Relaxed structures from a DFT study of N on O's site in a stack of amorphous Al2O3 between Mo(110) electrodes with 6.2 more O per nm²

They can include metastable forms and reference structures, such as a clean host or a free molecule. Learned potentials proposed many of the starting structures, and made any amorphous part.

A periodic cell (Al66Mo80NO112), relaxed in r2SCAN:
259
Lattice="10.3305 0 0 -0.961 10.8722 0 -0.2995 -0.2662 28.168" pbc="T T T"
Mo 1.616 2.433 0.021
Mo 9.385 2.965 0.035
Mo 6.511 3.812 0.001
Mo 8.815 5.811 0.043
Mo 0.986 7.791 0.007
Mo 6.91 1.104 0.115
Mo 4.266 1.658 0.096
Mo 1.069 5.261 0.115
Mo 3.438 9.912 0.062
Mo 0.832 10.589 0.093
Mo 3.596 7.237 0.185
Mo -0.438 9.555 2.134
Mo 7.282 10.159 2.138
Mo 2.958 0.698 2.217
Mo 7.958 2.007 2.218
Mo 5.334 2.711 2.248
Mo 2.698 3.42 2.175
Mo 7.706 4.779 2.195
Mo 5.081 5.425 2.237
Mo 2.446 6.124 2.223
Mo -0.21 6.869 2.237
Mo 7.465 7.51 2.177
Mo 4.852 8.155 2.204
Mo 0.308 1.383 2.256
Mo 0.018 4.067 2.262
Mo 2.166 8.862 2.281
Mo 4.635 10.812 2.253
Mo 9.419 0.359 4.421
Mo 3.908 4.427 4.441
Mo 6.304 6.475 4.42
Mo 1.011 7.845 4.421
Mo 8.684 8.537 4.443
Mo 6.82 1.03 4.471
Mo 4.16 1.701 4.465
Mo 1.508 2.394 4.453
Mo 9.182 3.101 4.461
Mo 6.554 3.728 4.462
Mo 1.248 5.142 4.46
Mo 8.928 5.803 4.474
Mo 3.656 7.157 4.46
Mo 6.062 9.199 4.464
Mo 3.44 9.864 4.471
Mo 0.771 10.546 4.46
Mo 5.077 5.409 6.635
Mo 7.494 7.54 6.632
Mo -0.439 9.558 6.62
Mo 2.979 0.661 6.719
Mo 0.304 1.396 6.666
Mo 8.001 2.013 6.718
Mo 5.389 2.67 6.687
Mo 2.705 3.39 6.65
Mo 0.041 4.092 6.71
Mo 7.717 4.783 6.688
Mo 2.447 6.107 6.662
Mo -0.223 6.837 6.722
Mo 4.872 8.112 6.714
Mo 2.223 8.816 6.721
Mo 7.249 10.226 6.747
Mo 4.673 10.791 6.795
Mo 8.826 5.949 8.77
Mo 6.149 6.202 8.806
Mo 0.981 7.966 8.809
Mo 9.694 0.487 8.876
Mo 4.228 1.611 8.871
Mo 1.598 2.357 8.906
Mo 9.233 3.3 8.905
Mo 6.644 3.566 8.931
Mo 3.945 4.257 8.861
Mo 1.354 5.109 8.863
Mo 8.739 8.758 8.907
Mo 0.906 10.526 8.878
Mo 6.04 8.784 8.957
Mo 3.555 9.693 8.982
Mo 3.579 7.084 9.079
Mo 6.879 1.106 9.185
O -0.303 4.96 10.107
O 7.5 7.39 10.052
O 7.192 10.273 10.124
O 2.648 1.096 10.206
O 1.719 6.66 10.238
O 5.026 0.339 10.283
O -0.029 2.151 10.274
O 2.334 3.838 10.261
O 4.604 5.677 10.265
O 4.535 8.474 10.533
O 6.534 4.179 10.939
O 7.314 1.436 11.431
Al 0.253 6.551 11.411
Al 3.728 0.388 11.645
Al 7.6 7.24 11.838
Al 8.19 -0.063 11.886
Al 2.742 3.271 11.863
Al 5.304 5.125 11.867
Al -0.067 2.16 12.061
Al 7.308 3.056 12.059
O 8.941 6.196 12.121
O 0.456 8.225 12.099
O 9.896 0.434 12.233
O 4.02 2.089 12.164
O 5.926 6.772 12.296
O 8.008 8.908 12.321
Al 4.62 8.131 12.432
O 1.309 10.483 12.394
O 9.001 3.344 12.504
Al -0.377 9.805 12.523
O 3.696 9.904 12.628
O 3.676 4.619 12.652
O 0.902 5.486 12.69
O 3.066 7.312 12.733
Al 2.026 8.84 12.848
O 1.412 2.721 12.881
O 6.081 3.816 13.281
Al 9.578 4.873 13.365
Al 2.481 5.785 13.426
O 6.583 10.538 13.573
Al 4.699 2.663 13.713
Al 7.748 9.301 14.091
Al 4.786 10.428 14.102
O 5.091 8.567 14.162
O 5.614 1.326 14.27
O -0.834 9.616 14.296
O 8.156 5.342 14.378
O 1.722 8.644 14.554
Al 1.73 3.211 14.8
O 0.064 4.024 14.771
O 3.363 2.463 14.859
Al 6.782 4.315 14.914
O 2.223 5.089 15.032
O 7.414 7.918 15.057
O 8.008 3.027 15.404
O -0.196 6.94 15.388
Al 0.15 8.714 15.505
O 5.916 5.827 15.62
Al 8.4 6.563 15.583
O 3.694 10.472 15.574
Al 5.614 7.68 15.709
Al 2.821 9.027 15.896
Al 4.683 1.467 15.975
O 5.575 3.331 15.993
Al 0.815 5.619 16.143
O 0.964 2.308 16.244
Al 9.612 3.16 16.246
O 3.877 7.708 16.33
O 1.355 9.337 16.809
Al 7.112 2.627 16.889
O 9.216 9.105 17.003
O 6.368 9.169 16.963
O 6.169 1.125 17.081
O -0.43 4.716 17.135
Al 5.531 4.939 17.213
O 8.128 6.653 17.306
O 1.645 6.521 17.433
O 3.473 1.342 17.453
O 8.764 2.131 17.587
Al 1.753 1.727 17.7
O 7.124 4.237 17.742
Al 7.766 8.339 17.673
Al 3.567 6.651 17.756
N 3.859 4.83 17.881
Al 5.71 10.509 17.9
O 5.503 6.777 18.021
Al 0.192 9.597 18.031
Al 8.675 5.26 18.468
O 4.203 9.909 18.579
O 1.145 0.34 18.656
Al 4.175 0.493 18.834
O 1.673 2.966 18.974
Al 1.134 6.834 19.096
Al 2.98 4.178 19.232
O 7.562 0.329 19.304
Al 8.472 1.949 19.317
O 2.945 7.578 19.283
O -0.543 6.44 19.47
O 7.564 8.223 19.479
O 0.313 8.661 19.516
Al 6.253 6.87 19.584
O 9.261 3.831 19.704
O 5.126 1.371 19.945
O 7.443 5.659 19.878
O 2.214 10.361 19.909
O 1.989 5.479 20.081
Al 3.407 9.092 20.131
Al 0.431 3.065 20.2
O 7.168 2.746 20.291
O 9.921 1.463 20.353
Al 9.144 7.905 20.389
Al 0.552 10.604 20.464
O 3.774 3.491 20.691
O 4.925 6.648 20.743
Al 6.466 0.408 20.786
Al 7.747 4.314 20.919
Al 5.445 2.824 20.998
Al 3.146 6.541 20.954
O 4.752 9.652 21.157
O -0.913 9.811 21.325
O 2.611 8.094 21.695
Al 9.479 0.497 21.845
O 1.089 3.509 21.826
O 1.946 0.695 21.859
O 6.114 4.395 21.856
O 6.889 10.593 21.96
O 5.987 1.546 22.202
Al 2.879 3.791 22.208
O 9.057 7.527 22.193
O 8.863 4.709 22.294
O 3.443 5.486 22.434
Al 5.312 5.912 22.401
O 8.888 2.111 22.502
Al 5.855 9.197 22.456
O 6.253 7.489 22.69
Al -0.379 3.454 22.834
Al -1.014 9.15 23.131
Al 2.964 0.863 23.224
Al 7.327 1.933 23.222
O 3.612 2.57 23.268
Al 8.912 6.138 23.29
Al 2.203 8.542 23.339
O -0.199 0.124 23.531
O 2.837 10.173 23.691
O 0.5 8.581 23.879
O 5.347 9.221 24.181
O 7.037 3.301 24.314
O 0.019 5.8 24.309
O 5.148 5.88 24.326
O 0.127 3.036 24.432
O 7.921 8.972 24.35
O 7.604 6.137 24.457
Al 6.595 7.691 24.55
O 7.334 0.846 24.62
O 2.498 7.307 24.615
Al 0.452 1.27 24.752
O 2.178 1.282 24.789
O 2.551 4.329 24.913
Al 3.488 5.865 25.014
Al 4.137 10.279 24.953
Al 6.45 4.812 25.062
Al 3.5 2.656 25.174
Al 0.682 7.283 25.209
Al 7.533 10.52 25.208
O 4.817 1.141 25.345
Al 0.805 4.466 25.363
Al 6.28 2.145 25.503
O 5.107 3.575 25.826
O 9.879 0.458 26.02
O 1.165 5.994 26.488
O 6.58 7.737 26.462
O -0.364 8.112 26.482
O 4.139 9.46 26.512
O 4.053 5.909 26.749
O 7.039 4.995 26.819
O 7.308 2.308 26.946
O 0.339 3.487 26.869
O 6.765 10.406 26.903
O 2.944 2.629 26.972
Mo 8.382 7.936 27.892
Mo 5.881 6.372 27.968
Mo 5.683 8.937 27.976
Mo 9.367 0.258 28.074
Mo 3.828 4.247 28.106

A periodic cell (Al66Mo80NO112), relaxed in r2SCAN:
259
Lattice="10.3305 0 0 -0.961 10.8722 0 -0.2995 -0.2662 28.168" pbc="T T T"
Mo 1.632 2.441 0.02
Mo 9.399 2.982 0.038
Mo 8.829 5.819 0.04
Mo 1.004 7.796 0.02
Mo 3.464 9.916 0.048
Mo 6.939 1.108 0.104
Mo 4.286 1.666 0.085
Mo 1.085 5.259 0.115
Mo 0.849 10.595 0.091
Mo 3.617 7.248 0.181
Mo -0.418 9.563 2.135
Mo 7.299 10.163 2.139
Mo 2.981 0.701 2.21
Mo 7.977 2.011 2.214
Mo 5.355 2.715 2.239
Mo 2.72 3.424 2.168
Mo 7.726 4.785 2.189
Mo 5.1 5.428 2.23
Mo 2.468 6.126 2.22
Mo -0.191 6.873 2.237
Mo 7.483 7.516 2.174
Mo 4.871 8.161 2.199
Mo 4.654 10.816 2.244
Mo 0.329 1.389 2.257
Mo 0.038 4.073 2.261
Mo 2.184 8.866 2.28
Mo 9.438 0.361 4.418
Mo 1.529 2.396 4.449
Mo 3.928 4.429 4.436
Mo 6.323 6.478 4.416
Mo 1.033 7.848 4.419
Mo 8.705 8.54 4.442
Mo 6.838 1.033 4.466
Mo 4.18 1.704 4.461
Mo 9.201 3.105 4.457
Mo 6.572 3.732 4.456
Mo 1.27 5.145 4.457
Mo 8.947 5.806 4.471
Mo 3.677 7.159 4.457
Mo 6.081 9.202 4.461
Mo 3.461 9.867 4.469
Mo 0.793 10.55 4.458
Mo 5.095 5.409 6.636
Mo 7.513 7.54 6.63
Mo -0.415 9.557 6.616
Mo 3 0.662 6.721
Mo 0.324 1.395 6.66
Mo 8.017 2.013 6.707
Mo 5.404 2.672 6.684
Mo 2.724 3.39 6.651
Mo 0.062 4.093 6.704
Mo 7.733 4.787 6.679
Mo 2.467 6.108 6.664
Mo -0.201 6.836 6.721
Mo 4.891 8.113 6.71
Mo 2.245 8.819 6.721
Mo 7.269 10.227 6.741
Mo 4.691 10.794 6.796
Mo 8.848 5.945 8.765
Mo 6.161 6.198 8.811
Mo 1.001 7.968 8.809
Mo 9.707 0.465 8.855
Mo 4.242 1.609 8.882
Mo 1.625 2.36 8.907
Mo 9.247 3.301 8.881
Mo 6.662 3.565 8.914
Mo 3.952 4.252 8.872
Mo 1.37 5.104 8.871
Mo 8.765 8.746 8.901
Mo 6.061 8.783 8.948
Mo 0.927 10.526 8.884
Mo 3.577 9.699 8.989
Mo 3.595 7.077 9.074
Mo 6.891 1.106 9.178
O 7.526 7.38 10.049
O -0.289 4.955 10.115
O 7.184 10.272 10.121
O 2.665 1.098 10.226
O -0.033 2.13 10.236
O 1.736 6.66 10.243
O 5.039 0.345 10.304
O 2.34 3.833 10.291
O 4.607 5.667 10.275
O 4.569 8.475 10.522
O 6.572 4.206 10.91
O 7.357 1.448 11.427
Al 0.28 6.562 11.411
Al 3.743 0.423 11.687
Al 7.613 7.233 11.832
Al 8.177 -0.082 11.881
Al 2.76 3.274 11.896
Al 5.321 5.104 11.867
Al -0.112 2.124 11.991
Al 7.322 3.071 12.034
O 8.966 6.199 12.134
O 0.472 8.23 12.119
O 9.884 0.413 12.231
O 4.036 2.122 12.235
O 5.939 6.757 12.286
O 8.016 8.898 12.324
Al 4.625 8.118 12.387
O 1.307 10.507 12.439
O 9.024 3.342 12.513
Al -0.372 9.8 12.534
O 3.68 9.879 12.614
O 3.672 4.64 12.694
O 0.932 5.47 12.703
O 3.061 7.339 12.696
O 1.374 2.624 12.84
Al 2.034 8.863 12.883
O 6.107 3.827 13.236
Al 9.599 4.88 13.335
Al 2.505 5.841 13.416
O 6.565 10.519 13.564
Al 4.742 2.701 13.857
O 5.089 8.532 14.122
Al 7.745 9.303 14.09
Al 4.758 10.35 14.087
O 5.505 1.203 14.219
O -0.842 9.617 14.308
O 8.182 5.276 14.379
O 1.705 8.637 14.591
Al 1.572 2.79 14.672
O 0.232 4.053 14.787
O 3.256 2.403 14.851
Al 6.773 4.288 14.906
O 7.39 7.896 15.017
O 2.357 5.489 15.142
O -0.246 6.895 15.277
O 8.025 2.98 15.374
Al 8.358 6.549 15.536
Al 0.101 8.664 15.518
O 5.941 5.834 15.64
O 3.692 10.363 15.606
O 5.528 3.18 15.69
Al 5.612 7.73 15.686
Al 4.661 1.342 15.946
Al 0.644 5.506 15.998
Al 2.775 8.96 15.985
O 0.832 2.08 16.161
Al 9.561 3.048 16.29
O 3.865 7.594 16.265
Al 3.169 6.022 16.704
Al 7.039 2.591 16.825
O 1.276 9.213 16.875
O 6.327 9.182 16.883
O 9.107 9.013 16.997
O 6.124 1.099 17.059
O -0.443 4.588 17.12
O 1.528 6.321 17.331
O 8.279 6.566 17.266
O 3.45 1.293 17.405
Al 5.717 5.269 17.386
Al 1.736 1.673 17.64
O 8.692 2.075 17.578
O 7.076 4.183 17.665
Al 7.613 8.175 17.702
N 4 4.831 17.758
Al 5.656 10.473 17.88
O 5.94 6.945 18.017
Al 0.041 9.592 18.028
Al 8.78 5.26 18.483
O 4.129 9.892 18.549
O 1.093 0.358 18.592
Al 4.141 0.494 18.835
O 1.715 2.978 18.855
Al 1.267 6.681 19.03
Al 3.085 4.17 19.13
O 7.533 0.276 19.284
Al 8.458 1.871 19.303
O -0.432 6.505 19.445
O 2.713 7.633 19.414
O 7.617 8.235 19.547
O 0.166 8.887 19.609
O 9.317 3.85 19.678
Al 6.333 6.926 19.703
O 5.161 1.377 19.883
O 7.508 5.646 19.851
O 2.076 5.371 20.017
O 2.186 10.448 19.969
Al 0.477 3.039 20.127
Al 3.315 9.106 20.143
O 9.915 1.45 20.346
O 7.21 2.743 20.265
Al 9.194 7.932 20.418
Al 0.479 10.57 20.469
O 3.827 3.473 20.607
O 4.913 6.624 20.69
Al 6.444 0.384 20.769
Al 5.486 2.822 20.95
Al 7.789 4.303 20.909
Al 3.123 6.576 20.913
O 4.734 9.636 21.112
O -0.981 9.839 21.461
O 1.11 3.483 21.763
O 6.137 4.4 21.814
O 2.67 8.095 21.799
Al 9.453 0.504 21.891
O 1.846 0.681 21.898
O 6.839 10.618 21.973
Al 2.899 3.784 22.115
O 5.966 1.555 22.168
O 9.103 7.512 22.211
O 8.897 4.711 22.283
O 3.443 5.469 22.38
Al 5.291 5.901 22.369
Al 5.821 9.182 22.425
O 8.868 2.121 22.501
O 6.262 7.477 22.631
Al -0.35 3.438 22.786
Al 2.928 0.877 23.214
Al 7.298 1.913 23.212
O 3.583 2.584 23.233
Al -1.023 9.142 23.171
Al 8.926 6.13 23.297
Al 2.224 8.576 23.398
O 10.014 0.152 23.648
O 2.846 10.222 23.702
O 0.508 8.624 23.925
O 5.306 9.172 24.141
O 7.014 3.293 24.299
O 0.022 5.83 24.335
O 5.141 5.889 24.301
O 0.138 3.073 24.402
O 7.594 6.134 24.436
O 7.907 8.956 24.362
Al 6.575 7.689 24.527
O 7.279 0.815 24.617
O 2.499 7.324 24.66
Al 0.45 1.325 24.784
O 2.171 1.308 24.791
O 2.56 4.349 24.936
Al 4.186 10.328 24.929
Al 3.494 5.881 25.024
Al 6.448 4.817 25.051
Al 3.495 2.674 25.16
Al 0.687 7.307 25.232
Al 7.604 10.564 25.157
O 4.801 1.181 25.345
Al 0.812 4.489 25.36
Al 6.273 2.161 25.509
O 5.11 3.603 25.837
O 9.886 0.532 26.067
O 1.168 6.011 26.509
O 6.573 7.733 26.45
O -0.349 8.145 26.506
O 4.18 9.522 26.501
O 4.077 5.924 26.749
O 7.057 5.003 26.81
O 7.327 2.315 26.933
O 0.353 3.488 26.856
O 6.813 10.407 26.889
O 2.956 2.636 26.971
Mo 8.393 7.952 27.898
Mo 5.904 6.382 27.961
Mo 5.707 8.952 27.961
Mo 9.379 0.262 28.087
Mo 3.854 4.252 28.087
Mo 6.234 3.552 28.163

A periodic cell (Al66Mo80NO112), relaxed in HSE06:
259
Lattice="10.3305 0 0 -0.961 10.8722 0 -0.2995 -0.2662 28.168" pbc="T T T"
Mo 1.624 2.437 0.047
Mo 6.524 3.796 0.01
Mo 0.987 7.779 0.04
Mo 6.926 1.129 0.147
Mo 4.267 1.659 0.112
Mo 9.414 2.949 0.064
Mo 1.056 5.269 0.138
Mo 8.83 5.829 0.07
Mo 3.464 9.897 0.1
Mo 0.835 10.598 0.139
Mo 3.623 7.228 0.213
Mo 2.969 0.693 2.215
Mo 7.957 2.003 2.229
Mo 5.336 2.721 2.243
Mo 2.708 3.405 2.179
Mo 7.713 4.789 2.207
Mo 5.082 5.406 2.232
Mo 2.454 6.11 2.224
Mo 7.472 7.51 2.197
Mo 4.852 8.15 2.216
Mo -0.424 9.561 2.154
Mo 7.284 10.155 2.159
Mo 0.312 1.38 2.272
Mo 0.017 4.063 2.265
Mo -0.201 6.872 2.259
Mo 2.167 8.851 2.293
Mo 4.632 10.805 2.261
Mo 9.423 0.36 4.416
Mo 1.513 2.388 4.446
Mo 3.918 4.424 4.425
Mo 6.307 6.476 4.42
Mo 1.017 7.837 4.407
Mo 6.826 1.036 4.467
Mo 4.164 1.695 4.465
Mo 9.189 3.103 4.459
Mo 6.558 3.726 4.455
Mo 1.258 5.14 4.461
Mo 8.934 5.793 4.473
Mo 3.664 7.149 4.455
Mo 8.683 8.534 4.451
Mo 6.065 9.199 4.463
Mo 3.448 9.857 4.463
Mo 0.769 10.538 4.461
Mo 2.706 3.389 6.64
Mo 5.085 5.408 6.623
Mo 2.442 6.093 6.642
Mo 7.5 7.539 6.61
Mo -0.439 9.546 6.601
Mo 2.984 0.652 6.7
Mo 0.302 1.395 6.652
Mo 7.994 2.004 6.691
Mo 5.387 2.668 6.676
Mo 0.038 4.079 6.694
Mo 7.715 4.788 6.673
Mo -0.229 6.83 6.713
Mo 4.873 8.111 6.697
Mo 2.219 8.805 6.713
Mo 7.243 10.221 6.719
Mo 4.668 10.78 6.78
Mo 8.818 5.922 8.734
Mo 9.691 0.469 8.837
Mo 4.211 1.605 8.844
Mo 3.898 4.255 8.836
Mo 1.343 5.101 8.837
Mo 6.12 6.216 8.783
Mo 0.983 7.962 8.776
Mo 0.884 10.533 8.836
Mo 1.597 2.35 8.876
Mo 9.224 3.299 8.867
Mo 6.63 3.55 8.894
Mo 6.025 8.766 8.925
Mo 8.716 8.767 8.878
Mo 3.555 9.69 8.948
Mo 3.573 7.088 9.044
Mo 6.843 1.137 9.147
O -0.317 4.919 10.049
O 7.497 7.376 10.001
O 7.255 10.218 10.069
O 5.007 0.328 10.239
O 2.642 1.079 10.154
O -0.044 2.132 10.22
O 2.314 3.829 10.227
O 4.601 5.668 10.211
O 1.702 6.65 10.198
O 4.507 8.463 10.487
O 6.491 4.144 10.901
O 7.313 1.397 11.365
Al 0.245 6.551 11.389
Al 3.716 0.367 11.606
Al 8.199 -0.099 11.831
Al 2.729 3.251 11.826
Al 5.284 5.11 11.824
Al 7.592 7.22 11.787
Al -0.08 2.142 12.01
Al 7.287 3.021 12.003
O 4.004 2.066 12.135
O 8.93 6.172 12.075
O 0.45 8.21 12.096
O 9.895 0.412 12.194
O 5.911 6.76 12.247
O 7.996 8.879 12.295
Al 4.605 8.117 12.407
O 1.307 10.464 12.364
O 8.975 3.315 12.456
Al -0.378 9.792 12.504
O 3.658 4.607 12.614
O 3.69 9.884 12.602
O 0.882 5.47 12.66
O 3.053 7.298 12.727
O 1.398 2.701 12.829
Al 2.018 8.829 12.839
O 6.074 3.792 13.256
Al 9.562 4.836 13.331
Al 2.456 5.765 13.398
O 6.571 10.516 13.518
Al 4.686 2.642 13.681
O 5.09 8.552 14.141
Al 7.732 9.28 14.054
Al 4.781 10.414 14.076
O 5.606 1.314 14.254
O -0.851 9.604 14.272
O 8.158 5.337 14.358
O 1.714 8.655 14.547
O 0.039 3.951 14.714
O 3.357 2.471 14.832
Al 1.712 3.199 14.783
Al 6.779 4.302 14.896
O 2.181 5.086 15.012
O 7.412 7.918 15.059
O 8.002 3.031 15.409
O -0.195 6.947 15.394
Al 0.138 8.724 15.498
O 5.927 5.823 15.617
Al 8.399 6.552 15.574
O 3.702 10.466 15.559
Al 5.616 7.678 15.7
Al 2.819 9.028 15.886
Al 4.697 1.465 15.965
O 5.575 3.327 15.995
Al 9.615 3.163 16.23
Al 0.829 5.654 16.159
O 0.976 2.323 16.257
O 3.884 7.716 16.333
O 1.352 9.343 16.799
Al 7.115 2.636 16.894
O 9.225 9.11 17.006
O 6.379 9.178 16.972
O 6.177 1.125 17.08
O -0.421 4.727 17.105
Al 5.54 4.94 17.209
O 8.136 6.652 17.3
O 1.664 6.535 17.449
O 3.485 1.343 17.452
O 8.767 2.146 17.591
Al 1.768 1.738 17.709
O 7.128 4.242 17.746
Al 7.773 8.336 17.667
Al 3.59 6.664 17.771
N 3.874 4.844 17.897
Al 5.727 10.518 17.911
O 5.515 6.784 18.025
Al 0.2 9.607 18.031
Al 8.684 5.267 18.464
O 4.228 9.92 18.603
O 1.151 0.349 18.662
Al 4.195 0.502 18.836
O 1.689 2.975 18.988
Al 1.154 6.845 19.112
Al 2.993 4.192 19.245
O 7.57 0.346 19.317
Al 8.477 1.965 19.323
O 2.963 7.589 19.303
O -0.526 6.457 19.468
O 7.576 8.22 19.475
O 0.318 8.68 19.526
Al 6.266 6.868 19.587
O 9.278 3.846 19.705
O 7.465 5.667 19.882
O 2.224 10.366 19.898
O 5.14 1.381 19.952
O 2.009 5.494 20.094
Al 3.42 9.108 20.149
Al 0.44 3.072 20.209
O 7.182 2.764 20.297
O 9.915 1.484 20.379
Al 9.148 7.914 20.394
Al 0.564 10.592 20.47
O 3.789 3.498 20.702
Al 6.473 0.418 20.8
O 4.95 6.658 20.765
Al 7.763 4.326 20.927
Al 5.465 2.837 20.998
Al 3.168 6.554 20.969
O 4.751 9.67 21.188
O -0.914 9.817 21.333
O 2.623 8.101 21.719
O 1.094 3.51 21.838
Al 9.47 0.509 21.862
O 1.975 0.674 21.864
O 6.132 4.405 21.861
O 6.887 10.598 21.977
O 5.993 1.565 22.208
Al 2.889 3.793 22.213
O 9.049 7.536 22.209
O 8.874 4.719 22.317
O 3.451 5.487 22.439
Al 5.316 5.907 22.432
O 8.868 2.122 22.544
Al 5.846 9.218 22.495
Al -0.373 3.454 22.848
O 6.214 7.506 22.756
Al -1.008 9.167 23.143
Al 2.952 0.863 23.248
Al 7.299 1.965 23.262
O 3.589 2.578 23.301
Al 8.915 6.15 23.315
Al 2.203 8.544 23.364
O -0.175 0.139 23.524
O 2.834 10.177 23.73
O 0.498 8.576 23.901
O 5.367 9.272 24.228
O 5.131 5.821 24.349
O 6.952 3.318 24.363
O 0.009 5.808 24.354
O 7.927 9.002 24.369
O 0.13 3.048 24.451
O 7.599 6.155 24.481
O 2.494 7.304 24.636
Al 6.62 7.726 24.587
O 7.308 0.872 24.659
Al 0.431 1.273 24.768
O 2.158 1.28 24.811
O 2.555 4.328 24.964
Al 3.483 5.867 25.047
Al 4.136 10.315 24.985
Al 6.455 4.844 25.128
Al 3.458 2.638 25.21
Al 0.681 7.289 25.248
Al 7.488 10.526 25.249
O 4.791 1.185 25.361
Al 0.803 4.471 25.401
Al 6.266 2.159 25.572
O 9.849 0.462 26.025
O 5.114 3.595 26.026
O 1.175 6 26.525
O 6.592 7.752 26.496
O -0.361 8.111 26.528
O 4.156 9.533 26.555
O 4.075 5.939 26.77
O 0.336 3.485 26.905
O 7.074 5.015 26.871
O 7.344 2.314 26.977
O 2.929 2.624 27.006
O 6.77 10.417 26.956
Mo 8.403 7.928 27.931
Mo 5.895 6.399 27.997
Mo 5.688 8.944 28.008
Mo 9.377 0.283 28.084
Mo 3.879 4.258 28.057
